Relaxed structures: Fm-3m Ni(110) on I41md NbP(001)

4 cells of Ni(110) on 3 of NbP(001), with [1-10] along [1-10]; the film is strained by +1.9% and −3.9% in the plane and +1.1% along its normal. The learned potential PET-MAD placed the film on the substrate, for up to three pairs of terminations. DFT then relaxed up to 6 Å on each side of the interface, with the rest of the substrate held and the rest of the film rigid, and the same atoms of each slab alone.

The interface (Nb15Ni40P15), relaxed in r2SCAN+rVV10:
70
Lattice="3.3343 3.3343 0 -6.6686 3.3343 0 0 0 38.4" pbc="T T F"
P -1.667 1.659 6.559
P -5.001 4.993 6.559
P -1.667 4.993 6.559
Nb -3.331 3.326 7.442
Nb 0.003 3.326 7.442
Nb -3.331 6.66 7.442
P 0.002 1.66 9.379
P -3.333 4.994 9.379
P 0.002 4.994 9.379
Nb -5 3.328 10.344
Nb -1.666 3.328 10.344
Nb 1.668 3.328 10.344
P 0 0 12.234
P -3.334 3.334 12.234
P 0 3.334 12.234
Nb -1.667 1.667 13.177
Nb 1.667 1.667 13.177
Nb -1.667 5.002 13.177
P -5.003 3.336 15.072
P -1.671 3.334 15.072
P 1.665 3.335 15.072
Nb -0.003 1.667 15.997
Nb -3.33 5.001 16.02
Nb -0.01 5.003 16.019
P -1.693 1.701 17.923
P -4.983 4.972 17.924
P -1.671 5.004 17.954
Nb -0.032 0.031 18.782
Nb 0.024 3.308 18.781
Nb -3.338 3.336 19.008
Ni -1.263 2.891 20.797
Ni -5.406 3.782 20.797
Ni 0.432 4.604 20.775
Ni -3.765 5.402 20.777
Ni -0.832 0.833 21.917
Ni 0.833 2.506 21.917
Ni -3.334 3.336 21.924
Ni -1.666 5.003 21.892
Ni -1.249 2.924 23.186
Ni -5.419 3.748 23.186
Ni 0.416 4.59 23.175
Ni -3.749 5.418 23.176
Ni -0.83 0.833 24.392
Ni 0.831 2.506 24.392
Ni -3.334 3.336 24.398
Ni -1.667 5.004 24.39
Ni -1.251 2.92 25.625
Ni -5.417 3.753 25.625
Ni 0.417 4.588 25.622
Ni -3.751 5.42 25.622
Ni -0.833 0.836 26.834
Ni 0.834 2.503 26.834
Ni -3.334 3.336 26.834
Ni -1.667 5.004 26.834
Ni -1.25 2.92 28.073
Ni -5.418 3.753 28.073
Ni 0.417 4.587 28.073
Ni -3.75 5.42 28.073
Ni -0.833 0.836 29.313
Ni 0.834 2.503 29.313
Ni -3.334 3.336 29.313
Ni -1.667 5.004 29.313
Ni -1.25 2.92 30.552
Ni -5.418 3.753 30.552
Ni 0.417 4.587 30.552
Ni -3.75 5.42 30.552
Ni -0.833 0.836 31.792
Ni 0.834 2.503 31.792
Ni -3.334 3.336 31.792
Ni -1.667 5.004 31.792

The strained slab of Fm-3m Ni(110) alone (Ni40), relaxed in r2SCAN+rVV10:
40
Lattice="3.3343 3.3343 0 -6.6686 3.3343 0 0 0 25.6" pbc="T T F"
Ni -1.25 2.919 7.386
Ni -5.418 3.753 7.386
Ni 0.417 4.586 7.386
Ni -3.751 5.42 7.386
Ni -0.833 0.835 8.492
Ni 0.834 2.502 8.492
Ni -3.334 3.336 8.492
Ni -1.667 5.003 8.493
Ni -1.25 2.919 9.738
Ni -5.418 3.752 9.738
Ni 0.417 4.586 9.738
Ni -3.751 5.42 9.738
Ni -0.833 0.835 10.974
Ni 0.834 2.502 10.974
Ni -3.334 3.336 10.974
Ni -1.667 5.003 10.974
Ni -1.25 2.919 12.192
Ni -5.418 3.753 12.192
Ni 0.417 4.586 12.192
Ni -3.75 5.42 12.192
Ni -0.833 0.835 13.42
Ni 0.834 2.502 13.42
Ni -3.334 3.336 13.42
Ni -1.666 5.003 13.42
Ni -1.25 2.919 14.659
Ni -5.418 3.753 14.659
Ni 0.417 4.586 14.659
Ni -3.75 5.42 14.659
Ni -0.833 0.835 15.899
Ni 0.834 2.502 15.899
Ni -3.334 3.336 15.899
Ni -1.666 5.003 15.899
Ni -1.25 2.919 17.138
Ni -5.418 3.753 17.138
Ni 0.417 4.586 17.138
Ni -3.75 5.42 17.138
Ni -0.833 0.835 18.378
Ni 0.834 2.502 18.378
Ni -3.334 3.336 18.378
Ni -1.666 5.003 18.378
